Relaxed structures from a DFT study of interstitial Li at the coherent twin boundary on (111) in SiC (F-43m)

They can include metastable forms and reference structures, such as a clean host or a free molecule. Learned potentials proposed many of the starting structures, and made any amorphous part.

A guest at one site (C168LiSi168, charge +1), relaxed in r2SCAN:
337
Lattice="9.2414 -5.3355 0 0 10.671 0 0 0 35.2273" pbc="T T T"
Li 3.08 1.779 0.627
C 4.62 -2.668 1.877
C 7.702 -2.667 1.877
C -0.001 0 1.879
C 3.08 0.013 1.87
C 6.162 0 1.879
C 1.551 2.662 1.87
C 4.61 2.662 1.87
C 7.701 2.669 1.877
C -0.001 5.335 1.877
C 3.08 5.337 1.879
C 6.161 5.335 1.877
C 1.541 8.003 1.877
Si 6.161 -3.557 2.515
Si 9.238 -3.561 2.513
Si 4.626 -0.89 2.513
Si 7.701 -0.889 2.515
Si 6.164 1.775 2.513
Si 7.701 4.446 2.515
Si 1.542 4.451 2.513
Si 4.619 4.451 2.513
Si 0 7.114 2.515
Si 3.08 7.115 2.515
Si 1.535 9.781 2.513
Si 3.08 1.779 2.662
C 6.161 -3.557 4.396
C 1.541 -0.888 4.397
C 4.62 -0.888 4.397
C 7.702 -0.89 4.396
C 0.002 1.778 4.397
C 6.159 1.778 4.397
C 1.541 4.445 4.397
C 4.62 4.445 4.397
C 7.7 4.446 4.396
C 0 7.114 4.396
C 3.08 7.115 4.396
C 3.08 1.779 4.472
Si 3.08 -1.779 5.033
Si 6.163 -1.779 5.032
Si 7.703 0.888 5.032
Si -0.001 3.558 5.033
Si 6.162 3.558 5.033
Si 9.24 3.556 5.032
Si 1.54 6.227 5.032
Si 4.621 6.227 5.032
Si 7.699 6.224 5.032
Si 1.523 0.88 5.056
Si 4.638 0.879 5.056
Si 3.08 3.577 5.056
C 7.701 -4.447 6.912
C 3.08 -1.778 6.912
C 6.161 -1.778 6.912
C 1.536 0.887 6.925
C 4.625 0.887 6.925
C 7.701 0.889 6.912
C 0 3.557 6.912
C 3.08 3.562 6.925
C 6.161 3.557 6.912
C 1.54 6.225 6.912
C 4.62 6.225 6.912
C -0.001 8.893 6.912
Si 4.621 -2.667 7.551
Si 7.701 -2.668 7.551
Si 3.08 -0.002 7.557
Si 6.165 -0.002 7.557
Si 1.538 2.669 7.557
Si 4.623 2.669 7.557
Si 7.701 2.667 7.551
Si 0 5.336 7.551
Si 3.08 5.341 7.557
Si 6.16 5.336 7.551
Si 9.237 5.333 7.557
Si 1.54 8.004 7.551
C 4.621 -2.667 9.438
C 7.701 -2.668 9.438
C 3.08 0 9.441
C 6.162 -0.001 9.441
C 1.54 2.668 9.441
C 4.621 2.668 9.441
C 7.701 2.667 9.438
C 0 5.336 9.438
C 3.08 5.338 9.441
C 6.16 5.336 9.438
C 9.24 5.335 9.441
C 1.54 8.004 9.438
Si 7.7 -4.446 10.07
Si 3.08 -1.779 10.07
Si 6.161 -1.779 10.07
Si 1.539 0.889 10.071
Si 4.621 0.889 10.071
Si 7.702 0.889 10.07
Si -0.001 3.557 10.07
Si 3.08 3.558 10.071
Si 6.161 3.557 10.07
Si 1.54 6.226 10.07
Si 4.621 6.226 10.07
Si -0.001 8.892 10.07
C 7.701 -4.446 11.951
C 3.08 -1.779 11.951
C 6.161 -1.779 11.951
C 1.54 0.889 11.951
C 4.621 0.889 11.951
C 7.701 0.89 11.951
C -0.001 3.557 11.951
C 3.08 3.557 11.951
C 6.161 3.557 11.951
C 1.54 6.225 11.951
C 4.621 6.225 11.951
C 0 8.892 11.951
Si 6.161 -3.557 12.583
Si 1.54 -0.889 12.582
Si 4.62 -0.889 12.582
Si 7.701 -0.889 12.582
Si -0.001 1.779 12.582
Si 3.08 1.779 12.582
Si 6.161 1.779 12.582
Si 1.54 4.447 12.582
Si 4.621 4.447 12.582
Si 7.701 4.446 12.582
Si 0 7.114 12.582
Si 3.08 7.114 12.582
C 6.161 -3.557 14.465
C 1.54 -0.889 14.465
C 4.62 -0.889 14.465
C 7.701 -0.889 14.465
C 0 1.779 14.465
C 3.08 1.779 14.465
C 6.161 1.779 14.465
C 1.54 4.446 14.465
C 4.621 4.446 14.465
C 7.701 4.446 14.465
C 0 7.114 14.465
C 3.08 7.114 14.465
Si 4.62 -2.668 15.094
Si 7.701 -2.668 15.094
Si 0 0 15.094
Si 3.08 0 15.094
Si 6.161 0 15.094
Si 1.54 2.668 15.094
Si 4.62 2.668 15.094
Si 7.701 2.668 15.094
Si 0 5.336 15.094
Si 3.08 5.336 15.094
Si 6.161 5.336 15.094
Si 1.54 8.003 15.094
C 4.62 -2.668 16.979
C 7.701 -2.668 16.979
C 0 0 16.979
C 3.08 0 16.979
C 6.161 0 16.979
C 1.54 2.668 16.979
C 4.62 2.668 16.979
C 7.701 2.668 16.979
C 0 5.336 16.979
C 3.08 5.336 16.979
C 6.161 5.336 16.979
C 1.54 8.003 16.979
Si 7.701 -4.446 17.606
Si 3.08 -1.778 17.606
Si 6.161 -1.778 17.606
Si 1.54 0.889 17.606
Si 4.62 0.889 17.606
Si 7.701 0.889 17.606
Si 0 3.557 17.606
Si 3.08 3.557 17.606
Si 6.161 3.557 17.606
Si 1.54 6.225 17.606
Si 4.62 6.225 17.606
Si 0 8.893 17.606
C 7.701 -4.446 19.493
C 3.08 -1.778 19.493
C 6.161 -1.778 19.493
C 1.54 0.889 19.493
C 4.62 0.889 19.493
C 7.701 0.889 19.493
C 0 3.557 19.493
C 3.08 3.557 19.493
C 6.161 3.557 19.493
C 1.54 6.225 19.493
C 4.62 6.225 19.493
C 0 8.893 19.493
Si 6.161 -3.557 20.118
Si 1.54 -0.889 20.118
Si 4.62 -0.889 20.118
Si 7.701 -0.889 20.118
Si 0 1.779 20.118
Si 3.08 1.779 20.118
Si 6.161 1.779 20.118
Si 1.54 4.446 20.118
Si 4.62 4.446 20.118
Si 7.701 4.446 20.118
Si 0 7.114 20.118
Si 3.08 7.114 20.118
C 6.161 -3.557 22.007
C 1.54 -0.889 22.007
C 4.621 -0.889 22.007
C 7.701 -0.889 22.007
C 0 1.779 22.007
C 3.08 1.779 22.007
C 6.161 1.779 22.007
C 1.54 4.446 22.007
C 4.62 4.446 22.007
C 7.701 4.446 22.007
C 0 7.114 22.007
C 3.08 7.114 22.007
Si 4.62 -2.668 22.63
Si 7.701 -2.668 22.63
Si 0 0 22.63
Si 3.08 0 22.63
Si 6.161 0 22.63
Si 1.54 2.668 22.63
Si 4.621 2.668 22.63
Si 7.701 2.668 22.63
Si 0 5.336 22.63
Si 3.08 5.336 22.63
Si 6.161 5.336 22.63
Si 1.54 8.003 22.63
C 4.621 -2.668 24.52
C 7.701 -2.668 24.52
C 0 0 24.52
C 3.08 0 24.519
C 6.161 0 24.52
C 1.54 2.668 24.519
C 4.621 2.668 24.519
C 7.701 2.668 24.52
C 0 5.336 24.52
C 3.08 5.336 24.52
C 6.161 5.336 24.52
C 1.54 8.003 24.52
Si 7.701 -4.446 25.146
Si 3.08 -1.778 25.146
Si 6.161 -1.778 25.146
Si 1.54 0.889 25.145
Si 4.62 0.889 25.146
Si 7.701 0.889 25.146
Si 0 3.557 25.146
Si 3.08 3.557 25.145
Si 6.161 3.557 25.146
Si 1.54 6.225 25.146
Si 4.621 6.225 25.146
Si 0 8.893 25.146
C 7.701 -4.446 27.043
C 3.08 -1.778 27.043
C 6.161 -1.778 27.043
C 1.541 0.89 27.042
C 4.62 0.89 27.042
C 7.701 0.889 27.043
C 0 3.557 27.043
C 3.08 3.557 27.042
C 6.161 3.557 27.043
C 1.54 6.225 27.043
C 4.621 6.225 27.043
C 0 8.893 27.043
Si 4.621 -2.668 27.662
Si 7.701 -2.668 27.662
Si 0.001 0.001 27.66
Si 3.08 0 27.66
Si 6.16 0.001 27.66
Si 1.54 2.668 27.66
Si 4.621 2.668 27.66
Si 7.701 2.668 27.662
Si 0 5.336 27.662
Si 3.08 5.335 27.66
Si 6.161 5.336 27.662
Si 1.54 8.003 27.662
C 4.62 -2.668 29.556
C 7.701 -2.667 29.556
C 0.002 0.001 29.553
C 3.08 0 29.554
C 6.159 0.001 29.553
C 1.54 2.668 29.554
C 4.62 2.668 29.554
C 7.701 2.668 29.556
C -0.001 5.336 29.556
C 3.08 5.333 29.553
C 6.161 5.336 29.556
C 1.54 8.003 29.556
Si 6.161 -3.557 30.176
Si 1.541 -0.889 30.173
Si 4.62 -0.889 30.173
Si 7.697 -0.887 30.171
Si 0.001 1.779 30.173
Si 3.08 1.779 30.173
Si 6.16 1.779 30.173
Si 1.54 4.446 30.173
Si 4.621 4.446 30.173
Si 7.705 4.449 30.171
Si 0 7.114 30.176
Si 3.08 7.11 30.171
C 6.161 -3.557 32.072
C 1.543 -0.889 32.072
C 4.618 -0.889 32.072
C 7.691 -0.883 32.064
C 0.001 1.781 32.072
C 3.08 1.779 32.069
C 6.16 1.781 32.072
C 1.538 4.444 32.072
C 4.622 4.444 32.072
C 7.711 4.452 32.064
C 0 7.114 32.072
C 3.08 7.103 32.064
Si 7.703 -4.442 32.692
Si 6.157 -1.779 32.692
Si 9.227 -1.77 32.668
Si 1.543 0.891 32.69
Si 4.618 0.891 32.69
Si 7.699 0.893 32.692
Si 3.08 3.554 32.69
Si 6.175 3.565 32.668
Si 1.538 6.221 32.692
Si 4.623 6.221 32.692
Si 0.004 8.892 32.692
Si 3.08 8.876 32.668
C 7.71 -4.435 34.587
C 6.147 -1.776 34.587
C 9.181 -1.744 34.563
C 1.553 0.897 34.597
C 4.608 0.897 34.597
C 7.692 0.9 34.587
C 3.08 3.542 34.597
C 6.221 3.592 34.563
C 1.536 6.212 34.587
C 4.625 6.212 34.587
C 3.08 8.823 34.563
C 0.014 8.895 34.587
Si 7.675 -2.664 35.22
Si 3.08 -0.139 35.167
Si 0.002 0.001 35.222
Si 6.159 0.001 35.223
Si 9.225 0.021 35.22
Si 1.419 2.738 35.167
Si 4.741 2.738 35.167
Si 7.727 2.671 35.22
Si 3.08 5.333 35.222
Si 6.177 5.357 35.22
Si 1.53 7.979 35.22
Si 4.631 7.979 35.22

A guest at one site (C168LiSi168, charge +1), relaxed in r2SCAN:
337
Lattice="9.2414 -5.3355 0 0 10.671 0 0 0 35.2273" pbc="T T T"
Li 1.54 0.889 1.249
C 7.684 -2.658 1.879
C 3.083 -0.001 1.88
C 6.158 0.004 1.877
C 9.239 -0.005 1.877
C 1.54 2.671 1.88
C 4.638 2.678 1.879
C 7.707 2.668 1.877
C 3.083 5.331 1.877
C 6.164 5.34 1.877
C 9.239 5.334 1.88
C 1.54 7.983 1.879
C 4.615 8.004 1.877
Si 4.628 -0.893 2.516
Si 7.695 -0.881 2.515
Si 6.172 1.78 2.515
Si 9.237 1.769 2.515
Si 7.694 4.442 2.516
Si 1.54 4.455 2.516
Si 4.627 4.455 2.515
Si 3.085 7.104 2.515
Si 6.15 7.115 2.515
Si 9.182 -3.523 2.561
Si 3.14 1.813 2.561
Si 1.54 9.713 2.561
C 6.159 -3.557 4.398
C 9.235 -3.553 4.416
C 4.619 -0.888 4.397
C 7.7 -0.888 4.398
C 3.087 1.782 4.416
C 6.163 1.779 4.398
C 1.54 4.445 4.397
C 4.622 4.448 4.398
C 7.703 4.447 4.397
C 0 7.112 4.398
C 3.081 7.112 4.398
C 1.54 9.775 4.416
Si 6.161 -1.779 5.034
Si 9.239 -1.77 5.042
Si 1.54 0.889 5.038
Si 4.63 0.887 5.042
Si 7.701 0.889 5.035
Si 3.083 3.566 5.042
Si 6.161 3.557 5.034
Si 9.235 3.551 5.042
Si 1.54 6.225 5.034
Si 4.621 6.225 5.035
Si 7.692 6.222 5.042
Si 3.087 8.886 5.042
C 3.082 -1.78 6.916
C 6.161 -1.778 6.913
C 1.54 0.889 6.913
C 4.622 0.889 6.916
C 7.701 0.889 6.914
C 0 3.559 6.916
C 3.081 3.559 6.917
C 6.161 3.557 6.913
C 9.24 3.556 6.916
C 1.54 6.225 6.913
C 4.621 6.225 6.914
C 7.699 6.224 6.916
Si 4.622 -2.669 7.555
Si 7.7 -2.667 7.554
Si 3.082 -0.001 7.554
Si 6.162 -0.001 7.555
Si 1.54 2.669 7.554
Si 4.622 2.668 7.554
Si 7.7 2.667 7.555
Si 0 5.337 7.555
Si 3.08 5.337 7.555
Si 6.159 5.335 7.555
Si 9.24 5.335 7.554
Si 1.54 8.002 7.554
C 4.621 -2.668 9.439
C 7.701 -2.668 9.439
C 0 0 9.438
C 3.08 0 9.438
C 6.161 0 9.439
C 1.54 2.668 9.438
C 4.621 2.668 9.439
C 7.7 2.668 9.439
C 0 5.336 9.439
C 3.08 5.336 9.439
C 6.16 5.335 9.439
C 1.54 8.003 9.439
Si 7.701 -4.446 10.07
Si 3.081 -1.779 10.07
Si 6.161 -1.779 10.071
Si 1.54 0.889 10.07
Si 4.621 0.889 10.07
Si 7.701 0.889 10.071
Si 0 3.557 10.07
Si 3.08 3.557 10.07
Si 6.161 3.557 10.071
Si 1.54 6.225 10.071
Si 4.621 6.225 10.071
Si 0 8.892 10.07
C 7.701 -4.446 11.951
C 3.08 -1.778 11.951
C 6.161 -1.778 11.951
C 1.54 0.889 11.951
C 4.621 0.889 11.951
C 7.701 0.889 11.951
C 0 3.557 11.951
C 3.08 3.557 11.951
C 6.161 3.557 11.951
C 1.54 6.225 11.951
C 4.621 6.225 11.951
C 0 8.893 11.951
Si 6.161 -3.557 12.582
Si 1.54 -0.889 12.582
Si 4.621 -0.889 12.582
Si 7.701 -0.889 12.582
Si 0 1.779 12.582
Si 3.08 1.779 12.582
Si 6.161 1.779 12.582
Si 1.54 4.446 12.582
Si 4.62 4.446 12.582
Si 7.701 4.446 12.582
Si 0 7.114 12.582
Si 3.08 7.114 12.582
C 6.161 -3.557 14.465
C 1.54 -0.889 14.465
C 4.621 -0.889 14.465
C 7.701 -0.889 14.465
C 0 1.779 14.465
C 3.08 1.779 14.465
C 6.161 1.779 14.465
C 1.54 4.446 14.465
C 4.62 4.446 14.465
C 7.701 4.446 14.465
C 0 7.114 14.465
C 3.08 7.114 14.465
Si 4.621 -2.668 15.094
Si 7.701 -2.668 15.094
Si 0 0 15.094
Si 3.08 0 15.094
Si 6.161 0 15.094
Si 1.54 2.668 15.094
Si 4.62 2.668 15.094
Si 7.701 2.668 15.094
Si 0 5.336 15.094
Si 3.08 5.336 15.094
Si 6.161 5.336 15.094
Si 1.54 8.003 15.094
C 4.621 -2.668 16.979
C 7.701 -2.668 16.979
C 0 0 16.979
C 3.08 0 16.979
C 6.161 0 16.979
C 1.54 2.668 16.979
C 4.621 2.668 16.979
C 7.701 2.668 16.979
C 0 5.336 16.979
C 3.08 5.336 16.979
C 6.161 5.336 16.979
C 1.54 8.003 16.979
Si 7.701 -4.446 17.606
Si 3.08 -1.778 17.606
Si 6.161 -1.778 17.606
Si 1.54 0.889 17.606
Si 4.621 0.889 17.606
Si 7.701 0.889 17.606
Si 0 3.557 17.606
Si 3.08 3.557 17.606
Si 6.161 3.557 17.606
Si 1.54 6.225 17.606
Si 4.621 6.225 17.606
Si 0 8.893 17.606
C 7.701 -4.446 19.492
C 3.08 -1.778 19.492
C 6.161 -1.778 19.493
C 1.54 0.889 19.492
C 4.621 0.889 19.493
C 7.701 0.889 19.493
C 0 3.557 19.493
C 3.08 3.557 19.492
C 6.161 3.557 19.493
C 1.54 6.225 19.493
C 4.621 6.225 19.493
C 0 8.893 19.493
Si 6.161 -3.557 20.118
Si 1.54 -0.889 20.118
Si 4.621 -0.889 20.118
Si 7.701 -0.889 20.118
Si 0 1.779 20.118
Si 3.08 1.779 20.118
Si 6.161 1.779 20.118
Si 1.54 4.446 20.118
Si 4.621 4.446 20.118
Si 7.701 4.446 20.118
Si 0 7.114 20.118
Si 3.08 7.114 20.118
C 6.161 -3.557 22.007
C 1.54 -0.889 22.006
C 4.621 -0.889 22.007
C 7.701 -0.889 22.007
C 0 1.779 22.006
C 3.08 1.779 22.006
C 6.161 1.779 22.007
C 1.54 4.446 22.007
C 4.621 4.446 22.007
C 7.701 4.446 22.007
C 0 7.114 22.007
C 3.08 7.114 22.007
Si 4.621 -2.668 22.63
Si 7.701 -2.668 22.63
Si 0 0 22.63
Si 3.08 0 22.63
Si 6.161 0 22.63
Si 1.54 2.668 22.63
Si 4.621 2.668 22.63
Si 7.701 2.668 22.63
Si 0 5.336 22.63
Si 3.08 5.336 22.63
Si 6.161 5.336 22.63
Si 1.54 8.003 22.63
C 4.621 -2.668 24.52
C 7.701 -2.668 24.519
C 0 0 24.52
C 3.08 0 24.519
C 6.161 0 24.52
C 1.54 2.668 24.52
C 4.621 2.668 24.519
C 7.701 2.668 24.52
C 0 5.336 24.52
C 3.08 5.336 24.52
C 6.161 5.336 24.52
C 1.54 8.003 24.519
Si 7.701 -4.446 25.146
Si 3.08 -1.778 25.146
Si 6.161 -1.778 25.146
Si 1.54 0.889 25.146
Si 4.621 0.889 25.146
Si 7.701 0.889 25.146
Si 0 3.557 25.146
Si 3.08 3.557 25.146
Si 6.161 3.557 25.146
Si 1.54 6.225 25.146
Si 4.621 6.225 25.146
Si 0 8.893 25.146
C 7.701 -4.446 27.043
C 3.08 -1.778 27.043
C 6.161 -1.778 27.043
C 1.54 0.889 27.043
C 4.62 0.889 27.043
C 7.701 0.889 27.043
C 0 3.557 27.043
C 3.08 3.557 27.043
C 6.161 3.557 27.043
C 1.54 6.225 27.043
C 4.621 6.225 27.043
C 0 8.893 27.043
Si 4.621 -2.668 27.661
Si 7.701 -2.668 27.661
Si 0 0 27.662
Si 3.08 0 27.662
Si 6.161 0 27.661
Si 1.54 2.668 27.662
Si 4.621 2.668 27.661
Si 7.701 2.668 27.661
Si 0 5.335 27.661
Si 3.081 5.335 27.661
Si 6.161 5.336 27.661
Si 1.54 8.003 27.661
C 4.62 -2.668 29.554
C 7.701 -2.668 29.555
C 0 0 29.555
C 3.08 0 29.555
C 6.161 0.001 29.554
C 1.54 2.668 29.555
C 4.621 2.668 29.555
C 7.702 2.668 29.554
C 0 5.335 29.554
C 3.081 5.335 29.554
C 6.161 5.336 29.554
C 1.54 8.003 29.555
Si 6.16 -3.556 30.173
Si 1.54 -0.889 30.174
Si 4.621 -0.889 30.173
Si 7.7 -0.888 30.173
Si 0 1.779 30.174
Si 3.081 1.779 30.174
Si 6.162 1.779 30.173
Si 1.54 4.447 30.173
Si 4.622 4.447 30.173
Si 7.701 4.446 30.173
Si 0 7.113 30.173
Si 3.081 7.113 30.173
C 6.158 -3.555 32.068
C 9.24 -3.556 32.073
C 4.621 -0.889 32.069
C 7.698 -0.888 32.068
C 3.082 1.779 32.073
C 6.164 1.78 32.068
C 1.54 4.447 32.069
C 4.623 4.448 32.068
C 7.701 4.446 32.069
C 0 7.111 32.068
C 3.08 7.111 32.068
C 1.54 9.781 32.072
Si 6.161 -1.778 32.691
Si 9.237 -1.773 32.682
Si 1.54 0.889 32.682
Si 4.627 0.891 32.682
Si 7.701 0.889 32.691
Si 3.085 3.562 32.682
Si 6.161 3.557 32.691
Si 9.239 3.551 32.682
Si 1.54 6.225 32.691
Si 4.621 6.225 32.691
Si 7.695 6.226 32.682
Si 3.083 8.886 32.682
C 6.162 -1.779 34.587
C 9.23 -1.765 34.578
C 1.54 0.889 34.585
C 4.638 0.892 34.578
C 7.701 0.889 34.586
C 9.236 3.541 34.578
C 3.092 3.57 34.578
C 6.16 3.556 34.587
C 1.54 6.226 34.587
C 4.621 6.225 34.586
C 7.684 6.228 34.578
C 3.086 8.876 34.578
Si 7.698 -2.666 35.214
Si 3.14 -0.034 35.166
Si 6.172 -0.003 35.215
Si 9.238 0.01 35.215
Si 1.54 2.736 35.166
Si 4.624 2.67 35.214
Si 7.694 2.66 35.215
Si 3.084 5.346 35.215
Si 6.15 5.333 35.215
Si 9.182 5.301 35.166
Si 1.54 7.999 35.214
Si 4.628 7.995 35.215
